Relaxed point defects in Al2CO (R-3m)

Each is one defect in a periodic cell, named by the atoms that it adds and removes. Nearby atoms may have rearranged, and its site needn't be the most stable one. Unless it was free, the lattice is the bulk crystal's, which may come from another functional.

Be in place of one Al atom (Al107BeC54O54, charge -1), relaxed in r2SCAN:
216
Lattice="-3.0625 -8.8407 -9.7519 -1.5312 -9.7247 9.7519 -9.1875 10.6088 0" pbc="T T T"
O -4.853 -7.809 -8.755
O -6.158 -5.271 -8.828
O -7.667 -2.645 -8.83
Al -4.609 -7.949 -6.964
Al -12.251 -0.018 -6.963
Al -10.705 2.659 -6.966
Al -6.124 -5.305 -6.943
Al -3.063 -5.314 -6.943
Al -10.719 -2.651 -6.944
Al -7.66 -2.651 -6.944
Al -9.196 0.004 -6.942
C -3.063 -8.842 -6.194
C -7.655 -6.191 -6.167
C -9.188 -3.537 -6.165
C -6.128 -3.536 -6.164
C -7.659 -0.882 -6.17
C -10.719 4.425 -6.151
C -6.131 -8.844 -6.143
C -4.594 -6.183 -6.146
C -10.714 -0.888 -6.145
C -9.182 1.765 -6.149
Al -4.591 -9.725 -4.885
Al -9.179 -7.073 -4.876
Al -6.119 -7.076 -4.876
Al -3.062 -7.079 -4.888
Al -10.716 -4.414 -4.876
Al -7.654 -4.421 -4.877
Al -4.591 -4.431 -4.873
Al -1.536 -4.435 -4.877
Al -12.25 -1.764 -4.874
Al -9.193 -1.762 -4.875
Al -6.126 -1.769 -4.876
Al -10.723 0.884 -4.888
Al -7.667 0.885 -4.877
Al -9.192 3.532 -4.881
C -4.595 -13.267 -3.573
C -6.128 -10.612 -3.569
C -3.064 -10.612 -3.581
C -7.657 -7.957 -3.574
C -4.593 -7.96 -3.581
C -12.246 -5.304 -3.586
C -9.179 -5.302 -3.595
C -6.12 -5.303 -3.58
C -3.06 -5.304 -3.573
C -10.718 -2.656 -3.575
C -7.65 -2.651 -3.586
C -4.588 -2.65 -3.582
C -9.186 -0.004 -3.573
C -6.123 -0.001 -3.584
C -10.722 2.646 -3.587
C -7.659 2.649 -3.585
C -9.188 5.295 -3.594
Al -7.66 -11.495 -2.801
Al -4.595 -11.495 -2.802
Al -9.189 -8.84 -2.798
Al -6.123 -8.843 -2.803
Al -3.063 -8.845 -2.808
Al -10.706 -6.182 -2.813
Al -7.651 -6.185 -2.808
Al -4.589 -6.191 -2.806
Al -12.248 -3.54 -2.797
Al -9.18 -3.536 -2.808
Al -6.119 -3.535 -2.807
Al -3.058 -3.537 -2.799
Al -10.719 -0.885 -2.804
Al -7.653 -0.884 -2.805
Al -4.591 -0.882 -2.802
Al -9.191 1.765 -2.809
Al -6.129 1.768 -2.81
Al -10.719 4.412 -2.81
Al -7.66 4.415 -2.81
O -10.671 -6.161 -0.951
O -3.111 1.795 -0.95
O -9.19 7.02 -0.951
O -4.594 -16.884 -0.916
O -6.129 -14.16 -0.913
O -7.664 -11.496 -0.915
O -4.595 -11.5 -0.915
O -9.2 -8.836 -0.913
O -6.125 -8.841 -0.914
O -3.065 -8.848 -0.917
O -7.638 -6.179 -0.924
O -4.586 -6.188 -0.916
O -12.25 -3.551 -0.911
O -9.168 -3.527 -0.924
O -6.112 -3.53 -0.92
O -3.048 -3.526 -0.913
O -10.719 -0.889 -0.914
O -7.647 -0.883 -0.917
O -4.579 -0.878 -0.915
O -1.458 -0.841 -0.917
O -9.193 1.762 -0.919
O -6.14 1.771 -0.926
O -10.719 4.4 -0.924
O -7.662 4.405 -0.926
Al -6.15 -15.96 0.042
Al -7.667 -13.266 0.004
Al -4.596 -13.288 0
Al -9.212 -10.599 0.001
Al -6.131 -10.616 0.001
Al -3.066 -10.619 0.003
Al -7.66 -7.952 0.003
Al -4.593 -7.96 0.004
Al -10.748 -7.915 0.04
Al -12.228 -5.352 0.04
Al -9.177 -5.301 -0.003
Al -6.115 -5.3 -0.002
Al -3.052 -5.304 0.001
Al -10.714 -2.661 0.004
Al -7.644 -2.649 0
Al -4.568 -2.639 -0.001
Al -1.48 -2.648 0.04
Al -9.186 -0.003 0.002
Al -6.117 0.004 0.004
Al -3.033 0.041 0.041
Al -10.721 2.646 0
Al -7.659 2.649 -0.002
Al -4.603 2.655 -0.001
Al -9.189 5.296 -0.003
Al -6.137 5.307 0.002
Al -7.71 7.962 0.04
O -4.596 -15.054 0.918
O -6.128 -12.382 0.92
O -3.064 -12.382 0.923
O -10.742 -9.713 0.919
O -7.66 -9.727 0.92
O -4.595 -9.731 0.924
O -9.142 -7.065 0.922
O -6.116 -7.072 0.921
O -3.063 -7.083 0.924
O -1.546 -4.465 0.924
O -10.687 -4.387 0.922
O -7.643 -4.415 0.918
O -4.586 -4.418 0.92
O -9.18 -1.762 0.923
O -6.116 -1.767 0.922
O -3.041 -1.757 0.922
O -10.721 0.879 0.925
O -7.663 0.882 0.923
O -4.637 0.889 0.924
O -9.191 3.525 0.922
O -6.131 3.531 0.92
O -7.646 6.146 0.923
O -11.991 -6.925 0.994
O -9.189 8.543 0.997
Al -6.129 -12.382 2.806
Al -3.061 -12.381 2.81
Al -7.659 -9.726 2.806
Al -4.593 -9.728 2.811
Al -9.187 -7.076 2.805
Al -6.124 -7.073 2.807
Al -3.062 -7.076 2.812
Al -10.719 -4.422 2.806
Al -7.653 -4.421 2.804
Al -4.59 -4.419 2.808
Al -1.532 -4.419 2.808
Al -9.186 -1.767 2.81
Al -6.12 -1.767 2.809
Al -3.055 -1.765 2.814
Al -10.719 0.882 2.815
Al -7.657 0.885 2.811
Al -4.593 0.881 2.808
Al -9.188 3.535 2.81
Al -6.124 3.535 2.807
C -4.595 -13.264 3.58
C -6.127 -10.612 3.582
C -3.061 -10.611 3.593
C -7.654 -7.958 3.583
C -4.594 -7.959 3.585
C -9.184 -5.306 3.579
C -6.123 -5.304 3.582
C -3.062 -5.307 3.588
C -10.716 -2.653 3.587
C -7.653 -2.652 3.582
C -4.591 -2.652 3.586
C -1.537 -2.657 3.609
C -9.189 0.001 3.595
C -6.127 0 3.589
C -10.718 2.649 3.595
C -7.656 2.653 3.586
C -9.188 5.304 3.586
Al -4.6 -11.501 4.874
Al -6.132 -8.842 4.874
Al -3.069 -8.838 4.883
Al -7.66 -6.192 4.873
Al -4.595 -6.183 4.875
Al -1.531 -6.18 4.877
Al -9.187 -3.544 4.873
Al -6.126 -3.536 4.877
Al -3.057 -3.531 4.881
Al -10.719 -0.895 4.882
Al -7.648 -0.887 4.875
Al -4.585 -0.882 4.882
Al -9.181 1.772 4.883
C -3.062 -12.382 6.162
C -4.596 -9.722 6.163
C -6.133 -7.07 6.155
C -3.068 -7.072 6.166
C -7.661 -4.42 6.165
C -4.597 -4.423 6.171
C -9.19 -1.772 6.163
C -6.129 -1.769 6.173
C -10.719 0.884 6.211
C -7.653 0.886 6.165
Al -3.082 -10.621 6.94
Al -4.607 -7.951 6.94
Al -1.532 -7.935 6.942
Al -6.133 -5.305 6.943
Al -10.72 -2.667 6.939
Al -9.169 -0.012 6.941
Al -3.067 -5.307 6.954
Al -7.662 -2.653 6.951
O -6.145 -5.295 8.827
O -7.673 -2.644 8.837
O -9.263 0.043 8.835
Be -10.72 0.884 8.993

Mg in place of one Al atom (Al107C54MgO54, charge -1), relaxed in r2SCAN:
216
Lattice="-3.0625 -8.8407 -9.7519 -1.5312 -9.7247 9.7519 -9.1875 10.6088 0" pbc="T T T"
O -4.73 -7.878 -8.823
O -6.137 -5.287 -8.833
O -7.649 -2.657 -8.827
Al -4.612 -7.947 -6.971
Al -12.25 -0.021 -6.972
Al -10.701 2.662 -6.971
Al -6.124 -5.303 -6.947
Al -3.064 -5.296 -6.938
Al -10.716 -2.653 -6.949
Al -7.655 -2.653 -6.942
Al -9.18 -0.004 -6.94
C -6.127 -8.844 -6.163
C -3.063 -8.841 -6.219
C -7.654 -6.191 -6.171
C -4.594 -6.188 -6.162
C -9.187 -3.536 -6.168
C -6.126 -3.537 -6.163
C -10.716 -0.884 -6.163
C -7.652 -0.887 -6.159
C -9.185 1.766 -6.164
C -10.72 4.422 -6.164
Al -4.594 -9.726 -4.891
Al -9.188 -7.074 -4.877
Al -6.125 -7.076 -4.88
Al -3.064 -7.073 -4.893
Al -10.721 -4.42 -4.877
Al -7.658 -4.422 -4.877
Al -4.595 -4.423 -4.874
Al -1.531 -4.42 -4.876
Al -12.251 -1.768 -4.88
Al -9.191 -1.768 -4.876
Al -6.127 -1.768 -4.873
Al -10.72 0.885 -4.893
Al -7.658 0.885 -4.876
Al -9.188 3.538 -4.885
C -4.594 -13.264 -3.58
C -6.128 -10.613 -3.581
C -3.064 -10.611 -3.594
C -7.656 -7.958 -3.584
C -4.594 -7.959 -3.594
C -12.248 -5.303 -3.59
C -9.182 -5.302 -3.593
C -6.125 -5.305 -3.584
C -3.063 -5.303 -3.584
C -10.719 -2.652 -3.583
C -7.656 -2.653 -3.584
C -4.594 -2.652 -3.579
C -9.186 -0.002 -3.584
C -6.125 0 -3.585
C -10.72 2.651 -3.598
C -7.656 2.652 -3.589
C -9.186 5.298 -3.594
Al -7.659 -11.494 -2.805
Al -4.594 -11.492 -2.81
Al -9.186 -8.838 -2.803
Al -6.122 -8.844 -2.812
Al -3.062 -8.842 -2.819
Al -10.711 -6.183 -2.813
Al -7.655 -6.189 -2.81
Al -4.592 -6.192 -2.814
Al -12.248 -3.535 -2.803
Al -9.186 -3.536 -2.809
Al -6.126 -3.537 -2.806
Al -3.062 -3.538 -2.804
Al -10.719 -0.881 -2.812
Al -7.656 -0.885 -2.809
Al -4.596 -0.883 -2.804
Al -9.19 1.767 -2.817
Al -6.126 1.769 -2.812
Al -10.721 4.417 -2.817
Al -7.655 4.419 -2.813
O -4.594 -16.638 -0.928
O -6.134 -14.123 -0.917
O -7.654 -11.491 -0.918
O -4.591 -11.487 -0.92
O -9.164 -8.842 -0.917
O -6.118 -8.84 -0.921
O -3.062 -8.843 -0.926
O -10.68 -6.165 -0.944
O -7.645 -6.185 -0.924
O -4.592 -6.195 -0.923
O -3.075 -3.556 -0.917
O -12.241 -3.512 -0.915
O -9.18 -3.526 -0.923
O -6.127 -3.538 -0.919
O -1.669 -0.962 -0.929
O -10.719 -0.878 -0.921
O -7.659 -0.882 -0.921
O -4.617 -0.886 -0.918
O -9.192 1.767 -0.927
O -6.137 1.77 -0.926
O -3.101 1.79 -0.944
O -10.721 4.406 -0.929
O -7.657 4.408 -0.927
O -9.187 7.028 -0.946
Al -6.127 -15.908 0.002
Al -7.657 -13.259 0.002
Al -4.594 -13.257 0.007
Al -9.185 -10.61 0.006
Al -6.123 -10.608 0.003
Al -3.062 -10.607 0.003
Al -10.714 -7.957 0
Al -7.653 -7.957 0
Al -4.592 -7.959 0.001
Al -12.249 -5.3 0.002
Al -9.185 -5.303 -0.005
Al -6.124 -5.306 -0.001
Al -3.063 -5.31 -0.003
Al -7.657 -2.651 0.001
Al -4.596 -2.654 0.004
Al -1.534 -2.656 -0.001
Al -10.718 -2.647 0.002
Al -9.189 0.002 -0.002
Al -6.128 0 -0.001
Al -3.068 0.001 0
Mg 0 0 0
Al -10.719 2.651 -0.003
Al -7.658 2.651 -0.004
Al -4.596 2.653 -0.006
Al -9.187 5.3 -0.008
Al -6.124 5.302 -0.002
Al -7.654 7.951 -0.002
O -4.594 -14.985 0.945
O -6.125 -12.365 0.927
O -3.061 -12.362 0.929
O -10.68 -9.747 0.943
O -7.644 -9.727 0.926
O -4.589 -9.723 0.926
O -9.164 -7.071 0.917
O -6.122 -7.075 0.921
O -3.062 -7.079 0.921
O -12.113 -6.995 0.929
O -10.706 -4.401 0.917
O -7.655 -4.419 0.919
O -4.601 -4.431 0.922
O -1.541 -4.444 0.915
O -9.189 -1.762 0.923
O -6.136 -1.772 0.924
O -3.101 -1.793 0.943
O -10.719 0.886 0.925
O -7.663 0.883 0.921
O -4.617 0.885 0.917
O -9.19 3.53 0.919
O -6.127 3.534 0.917
O -7.647 6.166 0.917
O -9.188 8.682 0.928
Al -6.126 -12.376 2.813
Al -3.06 -12.374 2.816
Al -7.655 -9.726 2.811
Al -4.591 -9.724 2.817
Al -9.186 -7.074 2.803
Al -6.125 -7.072 2.809
Al -3.062 -7.076 2.812
Al -10.719 -4.419 2.804
Al -7.656 -4.42 2.806
Al -4.595 -4.421 2.808
Al -1.534 -4.422 2.802
Al -9.189 -1.765 2.813
Al -6.126 -1.768 2.81
Al -3.07 -1.774 2.812
Al -10.719 0.886 2.819
Al -7.659 0.887 2.811
Al -4.595 0.881 2.803
Al -9.187 3.535 2.809
Al -6.123 3.537 2.805
C -4.595 -13.255 3.593
C -6.125 -10.609 3.589
C -3.061 -10.608 3.597
C -7.656 -7.957 3.584
C -4.595 -7.955 3.584
C -9.188 -5.305 3.579
C -6.125 -5.303 3.583
C -3.062 -5.304 3.583
C -10.718 -2.654 3.584
C -7.656 -2.652 3.583
C -4.599 -2.655 3.593
C -1.534 -2.654 3.589
C -9.187 0.002 3.593
C -6.126 0.001 3.583
C -10.717 2.654 3.593
C -7.653 2.656 3.581
C -9.188 5.307 3.58
Al -4.594 -11.495 4.884
Al -6.123 -8.842 4.876
Al -3.061 -8.842 4.892
Al -7.654 -6.189 4.872
Al -4.59 -6.189 4.875
Al -1.531 -6.189 4.88
Al -9.186 -3.534 4.873
Al -6.124 -3.535 4.877
Al -3.06 -3.537 4.877
Al -10.718 -0.883 4.892
Al -7.657 -0.881 4.88
Al -4.593 -0.883 4.877
Al -9.188 1.769 4.891
C -3.061 -12.379 6.164
C -4.596 -9.723 6.164
C -6.129 -7.07 6.158
C -3.065 -7.073 6.163
C -7.655 -4.42 6.163
C -4.594 -4.421 6.168
C -9.187 -1.769 6.162
C -6.127 -1.766 6.171
C -10.718 0.884 6.218
C -7.654 0.887 6.162
Al -4.601 -7.952 6.94
Al -6.126 -5.304 6.942
Al -3.065 -5.304 6.948
Al -10.717 -2.661 6.937
Al -7.657 -2.654 6.947
Al -3.081 -10.619 6.971
Al -1.531 -7.936 6.972
Al -9.169 -0.009 6.971
O -6.133 -5.3 8.827
O -7.644 -2.67 8.833
O -9.051 -0.079 8.823

P in place of one O atom (Al48C24O23P, charge -1), loosely relaxed in r2SCAN:
96
Lattice="-9.1875 -5.3044 0 -9.1875 5.3044 0 3.0625 -3.5363 -9.7519" pbc="T T T"
Al -10.592 -6.09 -9.674
Al -3.065 -3.698 -9.672
Al -6.145 -3.55 -9.745
Al -12.244 -3.512 -9.742
Al 0.007 -3.543 -9.741
Al -4.748 -0.807 -9.681
O -3.057 -5.356 -8.808
O -9.15 -5.274 -8.808
O -6.16 -5.328 -8.827
O -12.206 -5.096 -8.754
O -7.704 -2.666 -8.816
O 1.566 -2.659 -8.821
O -13.789 -2.607 -8.821
O -10.697 -2.605 -8.816
O -9.172 -0.039 -8.828
O -6.177 0.021 -8.816
O -4.772 -2.776 -8.74
O -1.373 -2.763 -8.742
Al -6.138 -5.276 -6.961
Al -9.205 -0.016 -6.962
Al -3.03 0.025 -6.951
Al -9.177 -5.293 -6.924
Al -3.066 -5.307 -6.924
Al -7.672 -2.659 -6.941
Al -4.62 -2.671 -6.929
Al -1.506 -2.677 -6.929
Al 1.535 -2.659 -6.947
Al -13.777 -2.638 -6.949
Al -10.717 -2.646 -6.941
Al -6.135 0.005 -6.932
C -7.651 -6.181 -6.187
C -12.241 -3.52 -6.161
C -3.065 -3.534 -6.168
C -13.798 -0.86 -6.189
C -7.673 -0.89 -6.187
C -4.574 -0.879 -6.218
C -1.518 -0.891 -6.167
C -9.175 1.741 -6.163
C -6.116 1.774 -6.186
C -9.197 -3.532 -6.147
C -6.151 -3.533 -6.123
C -10.726 -0.883 -6.149
Al -10.715 -4.405 -4.861
Al -7.659 -4.417 -4.857
Al -4.597 -4.425 -4.864
Al -12.248 -1.776 -4.878
Al -9.188 -1.774 -4.864
Al -6.14 -1.776 -4.881
Al -3.063 -1.774 -4.886
Al 0.006 -1.772 -4.882
Al -15.314 -1.697 -4.934
Al -7.725 0.848 -4.926
Al -10.717 0.882 -4.865
Al -4.534 0.859 -4.935
C -13.735 -2.622 -3.698
C -6.126 -0.06 -3.711
C -7.706 2.678 -3.699
C -9.192 -5.304 -3.583
C -6.128 -5.316 -3.564
C -10.717 -2.652 -3.574
C -7.661 -2.658 -3.575
C -4.595 -2.658 -3.593
C -1.537 -2.653 -3.591
C -12.248 0.002 -3.589
C -9.181 0 -3.562
C -3.071 0.004 -3.58
Al -6.126 1.766 -3.137
Al -12.267 -3.522 -2.798
Al -9.191 -3.538 -2.801
Al -6.125 -3.538 -2.804
Al -16.853 -0.905 -2.796
Al -13.775 -0.9 -2.801
Al -10.722 -0.883 -2.802
Al -7.636 -0.883 -2.797
Al -4.613 -0.883 -2.81
Al -1.537 -0.885 -2.809
Al -12.252 1.77 -2.814
Al -9.178 1.783 -2.802
P -6.133 1.77 -0.977
O -12.149 -3.519 -0.909
O -9.19 -3.535 -0.924
O -6.12 -3.547 -0.921
O -7.693 -0.99 -0.912
O -4.554 -0.985 -0.92
O -10.713 -0.875 -0.921
O -1.549 -0.875 -0.922
O -16.913 -0.794 -0.905
O -13.709 -0.784 -0.919
O -12.249 1.77 -0.934
O -9.305 1.78 -0.911
Al -9.206 -5.268 -0.005
Al -10.691 -2.656 -0.004
Al -7.678 -2.679 -0.004
Al -12.237 0.038 -0.009
Al -13.76 2.626 -0.012
Al -10.761 2.647 -0.007

N in place of one O atom (Al108C54NO53, charge -1), relaxed in r2SCAN:
216
Lattice="-3.0625 -8.8407 -9.7519 -1.5312 -9.7247 9.7519 -9.1875 10.6088 0" pbc="T T T"
O -4.594 -7.955 -8.834
O -6.13 -5.306 -8.832
O -7.661 -2.654 -8.83
Al -4.593 -7.955 -6.945
Al -6.126 -5.303 -6.943
Al -3.061 -5.302 -6.948
Al -10.719 -2.652 -6.945
Al -7.657 -2.651 -6.942
Al -12.25 0.002 -6.945
Al -9.188 0.001 -6.945
Al -10.717 2.655 -6.947
C -6.125 -8.841 -6.172
C -3.061 -8.838 -6.174
C -7.657 -6.188 -6.169
C -4.592 -6.185 -6.175
C -9.188 -3.536 -6.168
C -6.126 -3.535 -6.165
C -10.719 -0.883 -6.174
C -7.658 -0.883 -6.165
C -9.185 1.769 -6.175
C -10.718 4.425 -6.176
Al -4.585 -9.721 -4.868
Al -9.184 -7.072 -4.876
Al -6.115 -7.078 -4.876
Al -3.061 -7.08 -4.869
Al -10.72 -4.418 -4.88
Al -7.653 -4.419 -4.878
Al -4.593 -4.424 -4.874
Al -1.533 -4.421 -4.878
Al -12.25 -1.756 -4.875
Al -9.191 -1.764 -4.876
Al -6.123 -1.765 -4.874
Al -10.726 0.89 -4.869
Al -7.661 0.886 -4.875
Al -9.196 3.533 -4.878
C -4.593 -13.26 -3.583
C -6.126 -10.61 -3.585
C -3.062 -10.61 -3.607
C -7.655 -7.957 -3.587
C -4.596 -7.955 -3.608
C -12.248 -5.301 -3.583
C -9.184 -5.303 -3.587
C -6.125 -5.304 -3.587
C -3.063 -5.305 -3.587
C -10.716 -2.651 -3.588
C -7.654 -2.651 -3.584
C -4.593 -2.654 -3.58
C -9.189 0 -3.586
C -6.128 0.001 -3.58
C -10.716 2.654 -3.608
C -7.658 2.651 -3.589
C -9.189 5.304 -3.589
Al -7.659 -11.492 -2.805
Al -4.59 -11.489 -2.807
Al -9.186 -8.84 -2.806
Al -6.121 -8.84 -2.807
Al -3.063 -8.839 -2.765
Al -10.716 -6.186 -2.81
Al -7.654 -6.189 -2.81
Al -4.594 -6.193 -2.808
Al -12.248 -3.531 -2.809
Al -9.186 -3.535 -2.809
Al -6.124 -3.536 -2.805
Al -3.063 -3.538 -2.804
Al -10.723 -0.881 -2.807
Al -7.658 -0.883 -2.804
Al -4.595 -0.884 -2.806
Al -9.192 1.77 -2.807
Al -6.129 1.769 -2.806
Al -10.719 4.416 -2.808
Al -7.66 4.418 -2.809
O -4.593 -16.796 -0.922
O -6.129 -14.149 -0.921
O -7.664 -11.496 -0.917
O -4.619 -11.518 -0.925
O -9.192 -8.84 -0.92
O -6.159 -8.849 -0.925
N -3.064 -8.84 -0.9
O -10.717 -6.187 -0.923
O -7.659 -6.185 -0.924
O -4.603 -6.153 -0.926
O -12.248 -3.54 -0.923
O -9.183 -3.539 -0.923
O -6.126 -3.531 -0.918
O -3.062 -3.528 -0.916
O -10.693 -0.909 -0.925
O -7.65 -0.886 -0.917
O -4.594 -0.882 -0.918
O -1.532 -0.882 -0.92
O -9.153 1.76 -0.926
O -6.122 1.77 -0.919
O -3.064 1.769 -0.92
O -7.653 4.423 -0.923
O -10.71 4.456 -0.927
O -9.186 7.077 -0.92
Al -6.126 -15.91 -0.001
Al -7.658 -13.261 0.002
Al -4.592 -13.25 -0.001
Al -9.189 -10.609 0.002
Al -6.125 -10.609 0.009
Al -3.062 -10.554 -0.041
Al -10.717 -7.955 -0.002
Al -7.647 -7.959 -0.001
Al -4.551 -7.984 -0.043
Al -12.248 -5.301 -0.002
Al -9.184 -5.303 -0.003
Al -6.117 -5.31 -0.001
Al -3.063 -5.305 0.009
Al -7.655 -2.653 0.002
Al -4.595 -2.652 0.004
Al -1.532 -2.652 0.002
Al -10.718 -2.642 -0.001
Al -9.189 0.002 0.008
Al -6.127 0.001 0.002
Al -3.064 0.001 0.001
Al -10.769 2.628 -0.04
Al -7.668 2.649 -0.001
Al -4.597 2.652 0
Al -9.197 5.298 -0.001
Al -6.129 5.303 0
Al -7.658 7.956 -0.001
O -4.594 -15.028 0.915
O -6.139 -12.388 0.926
O -3.061 -12.379 0.914
O -10.721 -9.726 0.918
O -7.672 -9.73 0.926
O -12.249 -7.072 0.917
O -9.187 -7.071 0.917
O -6.127 -7.072 0.913
O -10.716 -4.42 0.917
O -7.654 -4.422 0.92
O -4.597 -4.404 0.928
O -1.528 -4.405 0.926
O -9.174 -1.779 0.927
O -6.123 -1.767 0.925
O -3.063 -1.764 0.922
O -7.642 0.879 0.927
O -4.594 0.885 0.921
O -9.187 3.537 0.915
O -6.127 3.536 0.92
O -7.657 6.187 0.918
O -9.187 8.844 0.918
O -4.664 -9.765 0.954
O -3.059 -6.992 0.955
O -10.651 0.845 0.955
Al -6.127 -12.376 2.81
Al -3.063 -12.371 2.798
Al -7.657 -9.726 2.81
Al -4.602 -9.731 2.808
Al -9.186 -7.072 2.804
Al -6.119 -7.076 2.798
Al -3.062 -7.064 2.81
Al -10.718 -4.418 2.803
Al -7.655 -4.422 2.808
Al -4.592 -4.419 2.812
Al -1.533 -4.419 2.811
Al -9.185 -1.767 2.811
Al -6.125 -1.766 2.813
Al -3.063 -1.768 2.811
Al -10.711 0.878 2.81
Al -7.656 0.884 2.812
Al -4.593 0.884 2.81
Al -9.193 3.534 2.801
Al -6.125 3.537 2.808
C -4.592 -13.258 3.583
C -6.13 -10.611 3.6
C -3.063 -10.607 3.589
C -7.653 -7.956 3.582
C -4.591 -7.959 3.588
C -9.188 -5.304 3.581
C -6.124 -5.308 3.583
C -3.063 -5.3 3.601
C -7.655 -2.654 3.588
C -4.596 -2.651 3.591
C -1.531 -2.651 3.582
C -10.72 -2.649 3.582
C -9.183 -0.002 3.601
C -6.125 0.002 3.589
C -10.721 2.65 3.59
C -7.659 2.654 3.583
C -9.188 5.303 3.583
Al -4.593 -11.495 4.878
Al -6.126 -8.839 4.876
Al -3.063 -8.84 4.871
Al -7.658 -6.192 4.872
Al -4.595 -6.189 4.876
Al -1.529 -6.186 4.876
Al -9.191 -3.538 4.874
Al -6.127 -3.537 4.879
Al -3.06 -3.537 4.879
Al -10.721 -0.885 4.877
Al -7.659 -0.882 4.878
Al -4.591 -0.883 4.878
Al -9.187 1.772 4.877
C -3.064 -12.378 6.17
C -4.596 -9.725 6.171
C -6.128 -7.073 6.169
C -3.064 -7.071 6.171
C -7.66 -4.422 6.166
C -4.598 -4.42 6.172
C -9.189 -1.77 6.171
C -6.127 -1.768 6.169
C -10.718 0.884 6.171
C -7.654 0.886 6.17
Al -3.064 -10.608 6.943
Al -4.595 -7.956 6.943
Al -1.531 -7.955 6.942
Al -6.129 -5.304 6.945
Al -3.064 -5.302 6.944
Al -10.72 -2.654 6.945
Al -7.658 -2.654 6.944
Al -9.186 0 6.943
O -6.128 -5.305 8.832
O -7.658 -2.652 8.832
O -9.188 0.002 8.83
Al -1.531 -9.723 9.751

Tl in place of one Al atom (Al47C24O24Tl), loosely relaxed in r2SCAN:
96
Lattice="-9.1875 -5.3044 0 -9.1875 5.3044 0 3.0625 -3.5363 -9.7519" pbc="T T T"
Al -10.694 -6.167 -9.647
Al -3.064 -3.569 -9.648
Al -4.627 -0.867 -9.642
O -6.139 -5.315 -8.85
O -9.183 -0.016 -8.852
O -9.184 -5.297 -8.826
O -3.059 -5.313 -8.827
O -7.678 -2.658 -8.848
O -4.714 -2.729 -8.774
O -1.419 -2.719 -8.774
O 1.544 -2.653 -8.844
O -13.785 -2.633 -8.843
O -10.708 -2.632 -8.848
O -6.137 0.003 -8.823
O -3.054 0.139 -8.777
Al -6.131 -5.298 -6.967
Al -7.665 -2.658 -6.965
Al 1.53 -2.652 -6.955
Al -13.777 -2.643 -6.955
Al -10.714 -2.648 -6.965
Al -9.189 -0.003 -6.968
Al -9.184 -5.294 -6.948
Al -3.062 -5.303 -6.948
Al -4.612 -2.669 -6.936
Al -1.515 -2.666 -6.935
Al -6.131 0 -6.938
Al -3.056 0.027 -6.938
C -7.659 -6.181 -6.191
C -12.24 -3.515 -6.166
C -9.192 -3.53 -6.175
C -6.143 -3.544 -6.156
C -3.063 -3.534 -6.182
C -13.786 -0.869 -6.191
C -10.714 -0.879 -6.179
C -7.666 -0.893 -6.191
C -4.585 -0.887 -6.201
C -1.532 -0.88 -6.185
C -9.181 1.757 -6.168
C -6.122 1.775 -6.182
Al -10.714 -4.401 -4.882
Al -7.658 -4.42 -4.885
Al -4.593 -4.434 -4.883
Al -9.181 -1.773 -4.89
Al -6.139 -1.83 -4.905
Al -3.07 -1.771 -4.893
Al -15.315 -1.744 -4.917
Al -12.198 -1.747 -4.908
Al -0.042 -1.736 -4.904
Al -10.713 0.883 -4.885
Al -7.686 0.877 -4.913
Al -4.578 0.884 -4.912
C -13.681 -2.594 -3.705
C -6.128 -0.12 -3.716
C -7.761 2.712 -3.703
C -9.207 -5.296 -3.605
C -6.126 -5.319 -3.579
C -7.658 -2.675 -3.597
C -4.595 -2.676 -3.607
C -10.699 -2.642 -3.596
C -1.551 -2.64 -3.608
C -12.233 0.006 -3.607
C -9.179 0.006 -3.578
C -3.075 0.006 -3.587
Al -12.229 -3.522 -2.822
Al -9.187 -3.537 -2.816
Al -6.125 -3.547 -2.813
Al -16.869 -0.871 -2.819
Al -13.759 -0.873 -2.823
Al -10.711 -0.88 -2.813
Al -7.657 -0.911 -2.823
Al -4.597 -0.911 -2.83
Al -1.544 -0.878 -2.816
Al -12.251 1.768 -2.826
Al -9.214 1.784 -2.822
Tl -6.129 1.764 -2.647
O -12.253 -3.523 -0.925
O -9.188 -3.536 -0.936
O -6.124 -3.532 -0.929
O -16.855 -0.887 -0.92
O -13.771 -0.886 -0.928
O -10.724 -0.884 -0.93
O -7.645 -0.889 -0.927
O -4.606 -0.885 -0.931
O -1.531 -0.883 -0.928
O -12.249 1.769 -0.946
O -9.189 1.78 -0.924
O -6.129 1.77 -0.473
Al -9.186 -5.297 -0.008
Al -10.718 -2.658 -0.013
Al -7.664 -2.652 -0.013
Al -4.587 -2.651 -0.021
Al -15.313 0.013 -0.003
Al -12.254 0.008 -0.021
Al -9.198 -0.006 -0.009
Al -3.057 -0.002 -0.005
Al -10.725 2.647 -0.015
